Relaxed structures: amorphous In85W8Hf7 oxide

A learned potential made each cell by melting and quenching, and DFT then relaxed it at 0 K.

A cell of the glass, with its volume free (Hf3In32O63W3), relaxed in r2SCAN+rVV10:
101
Lattice="11.0364 0 0 0 11.0364 0 0 0 11.0364" pbc="T T T"
O 6.336 0.053 0.156
In 2.287 5.15 0.21
O 8.613 1.27 0.315
In 3.237 1.955 0.346
In 8.09 7.325 0.315
In 10.982 9.206 0.355
O 4.79 8.878 0.603
O 5.404 2.756 0.834
O 7.036 5.464 0.83
O 3.677 0.029 0.856
O 4.245 5.849 0.89
O 0.071 0.146 1.078
O 10.766 2.914 1.198
In 3.154 7.743 1.307
O 9.808 7.897 1.625
In 6.809 1.518 1.708
O 1.237 5.574 1.908
O 2.579 2.982 1.969
O 1.39 8.779 2.002
O 7.109 7.988 2.168
In 5.491 9.406 2.481
In 6.053 6.141 2.622
O 7.998 2.838 2.749
O 7.047 10.732 2.82
In 0.805 3.766 2.866
In 0.289 7.055 2.945
In 0.778 10.902 3.012
O 4.473 7.559 3.075
In 8.687 9.053 3.16
O 5.207 4.524 3.547
In 3.85 2.906 3.64
O 5.644 1.829 3.767
O 0.242 1.913 3.79
In 9.218 1.745 3.937
O 9.811 10.702 3.862
O 10.945 5.233 4.295
O 7.445 6.019 4.394
O 10.08 7.88 4.442
O 4.46 9.929 4.352
In 6.814 3.586 4.455
O 1.91 7.12 4.55
O 2.168 3.788 4.569
O 2.901 1.321 4.719
O 1.536 10.155 4.743
In 6.209 0.108 4.89
O 7.612 9.394 5.004
In 3.823 7.839 5.073
O 8.805 3.476 5.233
In 9.267 5.54 5.425
O 7.92 1.101 5.601
In 1.157 2.139 5.703
In 1.62 5.361 5.745
In 0.722 8.433 5.683
In 7.14 7.58 5.801
O 3.861 5.66 5.925
Hf 3.205 10.799 5.885
In 9.148 10.488 6.082
O 5.332 8.336 6.435
O 5.959 3.525 6.464
O 4.998 0.407 6.605
O 10.438 1.242 6.732
O 2.644 8.854 6.753
O 8.808 7.057 6.948
O 6.329 5.979 7.042
O 10.727 9.523 7.028
O 0.919 3.78 7.074
In 8.775 2.461 7.199
O 2.125 0.922 7.329
W 4.806 4.958 7.305
O 0.828 6.662 7.352
O 9.059 4.505 7.537
O 3.821 3.393 7.654
In 5.471 1.924 7.911
O 8.292 9.898 7.924
In 0.547 0.009 8.322
O 4.037 6.246 8.484
In 5.365 8.074 8.478
In 9.611 8.367 8.521
O 7.426 1.548 8.551
In 10.748 5.135 8.551
In 7.721 5.651 8.618
In 2.079 2.955 8.717
In 2.161 7.799 8.684
O 6.016 4.326 9.047
O 6.097 9.929 9.184
O 3.699 9.237 9.331
O 0.561 9.096 9.39
O 4.274 1.013 9.533
O 9.992 0.334 9.56
O 9.942 2.993 9.605
O 1.144 4.514 9.728
O 9.469 6.501 9.65
O 6.748 7.149 9.665
Hf 7.931 10.909 9.713
O 1.256 1.556 10.092
O 3.531 3.711 10.298
W 4.699 10.43 10.406
O 8.857 9.164 10.52
O 2.052 7.178 10.665
W 10.341 1.818 10.884
Hf 5.446 4.508 10.982

A cell of the glass, with its volume free (Hf2In32O61W3), relaxed in r2SCAN+rVV10:
98
Lattice="10.9045 0 0 0 10.9045 0 0 0 10.9045" pbc="T T T"
O 9.392 1.058 0.083
In 2.518 4.199 0.127
O 6.392 9.215 0.145
O 0.567 3.334 0.485
In 4.138 8.595 0.577
O 4.019 10.639 0.701
In 5.815 5.583 0.762
O 1.126 10.874 0.828
In 0.434 6.942 0.851
O 1.953 8.378 0.89
O 9.975 5.424 1.243
In 5.992 0.241 1.377
O 1.884 5.504 1.629
O 7.624 7.54 1.592
O 4.792 7.094 1.742
In 2.878 1.246 1.773
O 7.305 2.171 1.765
O 7.162 4.701 2.057
In 9.189 1.036 2.18
O 7.665 10.493 2.329
O 4.685 4.292 2.451
In 0.386 4.134 2.56
In 1.187 9.511 2.61
In 8.643 6.144 2.733
O 10.728 7.804 2.696
O 4.947 1.672 2.837
O 2.014 2.802 2.832
W 6.201 3.206 2.782
In 3.358 6.105 2.929
In 6.906 8.711 3.224
O 10.176 2.495 3.261
O 5.099 9.691 3.491
O 10.558 10.74 3.451
O 2.431 0.138 3.556
O 2.386 7.989 3.599
O 10.07 5.385 4.015
O 7.111 6.755 4.119
O 1.881 5.245 4.284
O 8.68 8.933 4.322
In 1.003 1.729 4.381
O 6.841 3.198 4.4
In 0.653 7.004 4.49
In 4.265 0.679 4.774
O 4.386 6.429 4.785
In 3.937 8.537 4.836
W 9.744 10.103 5.095
O 8.854 0.763 5.312
In 3.362 4.414 5.423
O 0.363 8.974 5.399
O 2.949 2.301 5.473
Hf 6.198 6.407 5.87
O 5.993 0.819 5.959
O 0.31 3.134 6.006
In 9.844 4.78 5.964
O 3.52 10.119 6.137
O 0.395 0.486 6.192
O 5.347 4.421 6.19
O 5.854 8.443 6.198
O 0.05 6.488 6.486
In 6.611 2.652 6.605
O 8.043 6.213 6.722
O 9.043 9.581 6.847
O 8.539 3.522 6.885
O 2.784 7.832 6.924
In 1.608 9.818 6.965
In 9.773 1.783 7.069
In 6.993 10.288 7.263
In 1.904 2.58 7.419
O 2.586 4.749 7.421
In 9.495 7.722 7.689
O 5.301 6.515 7.893
Hf 4.493 8.37 7.882
O 7.994 1.097 8.032
In 1.529 6.52 8.033
O 3.819 2.442 8.163
In 4.539 4.479 8.359
O 6.368 3.513 8.536
In 7.781 5.044 8.539
O 0.548 8.513 8.454
O 5.261 10.153 8.473
O 0.171 2.508 8.669
O 2.06 0.114 8.79
O 9.665 5.967 8.814
O 7.75 8.558 8.821
In 4.149 0.856 9.469
O 3.4 8.34 9.57
O 1.265 5.729 9.948
In 7.733 1.944 9.954
O 8.435 3.824 10.129
In 1.52 9.464 10.078
In 10.318 4.53 10.174
O 7.123 6.405 10.22
O 4.331 4.952 10.391
O 5.887 1.355 10.54
In 0.512 1.482 10.452
W 7.795 8.102 10.617
O 2.838 2.126 10.765
O 9.584 8.266 10.832

A cell of the glass, with its volume free (Hf3In32O63W3), relaxed in r2SCAN+rVV10:
101
Lattice="10.9967 0 0 0 10.9967 0 0 0 10.9967" pbc="T T T"
In 3.227 2.463 0.146
In 2.044 9.876 0.12
In 10.324 8.532 0.302
O 1.248 2.007 0.641
O 7.333 2.225 0.618
O 6.499 7.665 0.697
O 6.55 10.716 0.718
O 4.125 9.628 0.809
O 7.008 4.921 1
In 8.56 0.313 1.053
O 4.337 3.982 1.166
O 1.283 8.218 1.225
In 8.726 3.71 1.324
O 4.008 6.829 1.258
O 4.51 1.294 1.39
O 1.526 5.342 1.57
O 9.549 7.162 1.622
O 9.747 1.943 1.673
O 10.49 10.292 1.746
O 1.973 10.743 2.049
In 5.829 2.85 2.242
In 7.592 6.609 2.21
Hf 0.442 1.156 2.319
In 5.025 8.451 2.348
In 3.405 5.337 2.509
In 10.909 5.959 2.727
O 8.047 10.82 3.049
O 9.037 5.002 3.084
In 0.925 9.204 3.131
In 3.54 0.626 3.163
O 1.874 2.002 3.483
O 7.423 2.737 3.539
O 6.627 7.878 3.536
O 4.698 10.066 3.7
O 6.167 5.217 3.762
O 10.378 0.486 4.149
O 4.61 2.239 4.14
O 0.673 7.411 4.075
O 3.789 7.563 4.227
O 3.237 4.957 4.45
O 0.479 4.779 4.55
Hf 7.743 4.332 4.638
O 1.916 10.276 4.738
W 8.636 10.821 4.709
In 2.759 3.083 5.037
In 5.635 6.823 5.109
O 8.838 9.115 5.071
In 2.19 6.588 5.3
O 7.055 0.347 5.496
In 3.738 9.445 5.483
O 9.425 3.587 5.813
In 0.606 0.489 5.919
In 5.663 1.99 5.998
O 0.993 2.58 6.139
O 7.582 6.245 6.051
O 6.742 3.749 6.343
W 0.13 4.387 6.292
O 9.514 0.569 6.525
O 5.344 8.536 6.603
O 4.462 0.192 6.719
O 1.894 5.025 6.813
O 10.386 6.006 6.771
In 8.975 7.7 6.795
O 2.58 8.016 6.808
O 3.834 2.747 6.873
O 4.836 5.811 6.964
O 10.496 9.016 7.269
In 6.293 10.34 7.35
In 8.854 2.386 7.472
O 1.562 10.923 7.648
Hf 6.778 5.379 7.839
O 6.961 1.417 7.886
O 7.924 9.278 7.978
In 3.53 4.405 8.126
In 3.147 1.128 8.171
O 10.783 3.795 8.175
In 4.163 7.546 8.219
In 1.226 8.767 8.275
In 9.641 10.453 8.618
O 8.129 4.025 8.687
O 8.355 6.693 8.683
O 5.916 6.885 9.126
O 5.528 4.254 9.18
O 9.615 1.434 9.292
O 2.376 2.901 9.267
In 9.909 5.457 9.258
O 5.531 9.817 9.37
O 3.407 5.806 9.649
O 2.78 8.405 9.623
In 6.793 2.642 9.653
O 5.047 1.531 9.847
O 0.213 7.021 9.813
In 7.246 8.339 9.853
O 0.308 9.868 9.914
In 0.219 2.651 9.95
O 3.112 0.327 10.168
O 8.703 9.717 10.555
W 5.046 10.878 10.814
O 10.171 4.235 10.914
In 5.335 5.748 10.904
In 2.037 6.674 10.941

A cell of the glass, with its volume free (Hf3In32O63W3), relaxed in r2SCAN+rVV10:
101
Lattice="11.1048 0 0 0 11.1048 0 0 0 11.1048" pbc="T T T"
O 6.442 0.979 0.259
O 8.4 8.052 0.505
O 4.654 3.678 0.681
O 10.45 5.16 0.741
In 9.533 3.289 1.077
O 2.18 5.525 1.124
O 5.679 9.417 1.103
In 4.566 1.635 1.23
In 6.366 4.736 1.328
In 1.425 1.447 1.482
O 0.153 7.789 1.499
O 3.116 8.289 1.505
O 5.801 6.648 1.634
O 3.216 11.027 1.587
O 9.034 10.938 1.742
O 7.708 3.333 2.015
In 7.051 10.614 2.154
O 10.816 2.311 2.359
In 3.317 4.416 2.519
In 0.339 5.966 2.529
In 1.493 9.06 2.509
O 3.01 2.279 2.674
In 4.717 7.945 2.799
O 5.535 0.859 2.967
O 0.953 10.969 2.989
O 5.325 3.983 3.204
In 10.065 0.577 3.48
In 3.456 0.232 3.59
In 6.765 2.466 3.74
O 1.62 4.732 3.717
O 10.072 4.866 3.718
O 6.56 8.995 3.789
O 3.907 6.255 3.852
O 0.924 7.695 4.117
O 3.64 9.244 4.098
O 7.932 0.685 4.177
O 8.901 7.43 4.605
O 6.745 6.27 4.696
Hf 0.235 3.73 4.928
O 10.603 1.865 5.046
In 5.189 4.919 5.092
In 8.649 5.279 5.159
W 7.126 8.042 5.219
O 7.368 3.677 5.311
In 2.376 6.635 5.258
O 10.665 10.48 5.342
In 10.47 8.482 5.397
O 2.662 0.211 5.484
O 5.112 2.89 5.882
O 1.739 2.653 5.967
In 7.342 0.091 6.094
O 0.968 5.407 6.191
O 8.126 9.294 6.156
In 3.885 9.5 6.21
Hf 0.741 0.745 6.263
O 5.649 8.053 6.3
O 5.243 11.078 6.278
O 9.98 4.083 6.444
O 3.679 5.349 6.469
In 3.829 1.541 6.599
O 8.431 6.344 7.022
O 2.909 7.913 7.065
O 11.061 7.86 7.226
In 6.679 3.226 7.305
In 2.146 4.176 7.472
O 7.593 1.295 7.736
In 10.565 5.888 7.666
O 6.051 5.302 7.79
O 1.833 10.687 7.767
O 11.079 1.291 8.039
In 4.366 6.6 8.107
O 2.95 2.356 8.252
In 9.792 2.803 8.465
O 8.171 4.032 8.512
In 1.099 8.855 8.61
O 0.326 4.192 8.694
W 7.613 5.949 8.786
O 6.996 7.622 8.931
O 5.756 2.365 9.054
O 3.117 5.054 9.221
O 5.49 10.475 9.207
In 1.735 0.994 9.437
O 9.394 6.251 9.425
W 6.606 0.679 9.552
O 8.111 10.83 9.7
In 3.944 3.21 9.897
O 0.894 6.791 9.877
O 10.509 9.189 9.946
O 4.618 7.379 10.034
O 2.496 9.082 10.054
O 3.761 1.002 10.428
O 9.52 2.103 10.48
O 7.03 5.457 10.51
In 1.036 4.706 10.58
In 9.833 11.034 10.84
O 1.86 2.807 10.869
In 2.736 7.134 10.916
Hf 10.131 7.513 10.926
In 3.992 10.011 11.007
O 0.742 0.22 11.068
In 6.468 7.744 11.06

A cell of the glass, with its volume free (Hf2In32O61W3), relaxed in r2SCAN+rVV10:
98
Lattice="10.8766 0 0 0 10.8766 0 0 0 10.8766" pbc="T T T"
O 9.851 1.698 0.113
O 0.124 9.626 0.313
In 6.964 4.123 0.385
O 2.779 5.113 0.405
O 3.335 8.433 0.482
O 5.137 0.585 0.658
O 7.909 10.834 0.663
In 3.386 10.473 0.833
O 0.073 4.499 1.134
O 0.945 7.221 1.103
O 5.067 3.627 1.19
O 6.463 8.535 1.284
O 1.646 0.595 1.531
In 9.376 5.689 1.53
O 9.243 7.87 1.529
O 4.768 6.357 1.681
W 3.717 4.594 1.841
W 0.066 8.604 1.822
In 8.887 1.33 1.967
O 7.375 5.552 1.951
O 7.863 3.081 2.141
In 6.317 10.5 2.056
O 2.602 3.309 2.443
In 3.368 7.84 2.508
O 10.208 10.451 2.646
In 6.48 7.166 2.821
O 4.355 9.917 2.793
O 1.649 9.206 2.942
In 0.824 4.32 3.093
O 2.587 5.949 3.061
O 0.012 2.14 3.2
W 0.954 0.632 3.258
O 7.59 0.388 3.555
In 6.861 4.048 3.698
O 9.946 5.398 3.664
O 10.53 7.951 3.678
O 4.754 4.402 3.767
O 2.501 0.943 4.115
O 4.761 7.576 4.151
O 7.873 8.304 4.215
In 9.043 10.016 4.624
O 7.308 5.939 4.66
In 4.236 10.294 4.823
O 1.874 4.178 4.905
Hf 9.201 6.794 4.925
In 3.595 5.708 5.012
O 0.297 10.766 4.951
In 1.07 8.632 5.124
O 4.841 1.349 5.296
In 3.249 2.637 5.347
O 7.346 2.994 5.407
In 6.281 7.63 5.68
In 6.817 1.055 5.896
O 1.921 6.803 5.947
O 6.039 9.79 5.867
O 10.562 3.228 6.05
O 10.087 8.473 6.124
O 2.74 9.478 6.052
O 8.8 0.432 6.241
In 0.744 5.038 6.524
O 9.636 5.763 6.623
O 4.781 6.565 6.654
In 10.694 1.318 6.819
In 8.662 3.788 6.777
O 3.577 4.207 6.791
O 2.163 1.68 7.009
O 7.609 7.742 7.243
In 3.212 7.734 7.525
O 7.174 4.891 7.698
In 2.652 10.664 7.907
In 6.491 9.546 8.016
O 6.386 0.765 8.132
In 5.09 4.967 8.162
In 10.279 8.841 8.21
O 9.452 2.504 8.348
O 4.323 9.384 8.267
O 0.475 10.747 8.277
In 2.452 3.287 8.478
O 1.022 4.958 8.65
O 1.382 8.074 8.631
Hf 7.824 6.425 8.855
O 8.58 10.011 8.943
O 4.342 3.316 9.208
O 3.706 6.47 9.152
In 8.316 1.119 9.488
O 9.412 7.503 9.57
O 6.643 8.107 9.565
In 5.16 1.556 9.744
O 2.917 0.485 9.848
O 1.223 2.578 9.888
O 6.204 5.672 9.969
In 1.748 6.527 10.035
O 6.969 2.493 10.103
In 10.393 3.668 10.072
O 8.788 5.015 10.323
In 0.736 0.665 10.365
In 5.018 7.344 10.648
In 8.212 8.915 10.8

A cell of the glass, with its volume free (Hf3In32O63W3), relaxed in r2SCAN+rVV10:
101
Lattice="11.0861 0 0 0 11.0861 0 0 0 11.0861" pbc="T T T"
In 6.244 3.403 0.011
O 10.638 5.685 0.073
O 4.234 2.497 0.648
Hf 1.388 6.24 0.639
O 8.062 10.398 0.598
In 4.885 6.167 0.725
O 8.953 7.712 0.672
O 9.836 1.283 1.012
In 0.048 2.903 0.999
In 8.7 5.594 1.086
O 5.287 9.772 1.141
O 6.876 1.859 1.321
In 7.129 8.611 1.34
O 6.683 4.924 1.581
O 1.666 1.714 1.675
O 1.338 4.434 1.77
In 1.884 10.703 1.753
O 9.45 3.813 1.996
O 1.027 7.55 1.966
In 5.573 0.464 2.065
O 3.975 4.881 2.07
Hf 3.096 3.068 2.295
In 10.256 8.405 2.27
O 5.779 7.315 2.444
O 0.043 10.297 2.581
In 8.019 2.58 2.849
O 9.628 6.387 2.914
O 4.214 1.525 3.121
O 8.377 8.817 3.217
O 3.102 9.938 3.202
In 5.538 5.244 3.442
In 10.72 4.76 3.571
In 4.677 8.659 3.577
O 5.978 10.371 3.749
O 0.026 2.784 3.933
In 10.675 0.72 3.98
O 8.614 0.98 4.008
O 6.516 3.344 4.125
O 3.246 3.421 4.377
O 4.165 6.626 4.472
In 8.469 7.041 4.56
In 7.759 10.289 4.758
O 6.731 5.991 4.96
O 1.304 0.873 5.141
In 4.789 2.065 5.05
O 1.082 5.123 5.126
O 9.238 4.925 5.248
O 1.463 8.645 5.159
In 2.657 10.42 5.208
In 1.533 2.947 5.465
O 10.302 7.429 5.522
O 10.051 10.169 5.461
In 2.446 6.7 5.568
O 4.271 8.862 5.736
O 7.661 8.466 5.915
In 7.437 4.1 6.014
O 3.94 0.566 6.274
In 5.501 7.079 6.344
W 11.079 8.957 6.337
In 10.718 5.592 6.63
O 5.758 2.856 6.666
O 6.879 10.855 6.775
O 1.131 7.072 7.237
O 0.315 3.406 7.343
O 3.795 6.087 7.299
O 8.385 2.846 7.413
O 2.825 3.447 7.441
O 1.122 10.043 7.359
In 4.834 10.087 7.365
O 6.467 5.413 7.489
O 10.003 8.719 7.843
Hf 7.914 9.177 7.835
In 4.769 4.159 8.036
O 5.987 8.345 8.007
In 7.028 1.412 8.135
O 9.781 5.584 8.402
O 3.256 8.928 8.716
W 1.489 3.322 8.77
In 2.569 6.915 8.811
O 8.285 10.816 8.982
In 9.22 3.709 9.087
O 8.163 7.774 9.209
O 5.551 2.465 9.285
In 6.748 6.33 9.319
O 5.184 10.835 9.314
O 2.152 1.743 9.356
In 1.372 9.821 9.419
O 1.977 4.858 9.626
In 10.035 7.21 9.729
O 8.339 1.955 10.034
O 11.054 3.067 9.952
O 5.128 5.032 10.004
O 0.9 7.798 10.049
In 3.997 1.207 10.149
O 10.662 10.606 10.236
O 7.883 4.757 10.334
In 4.479 9.1 10.424
W 9.099 0.347 10.696
O 5.989 7.642 10.808
O 2.723 10.516 10.941
O 3.177 7.051 10.966
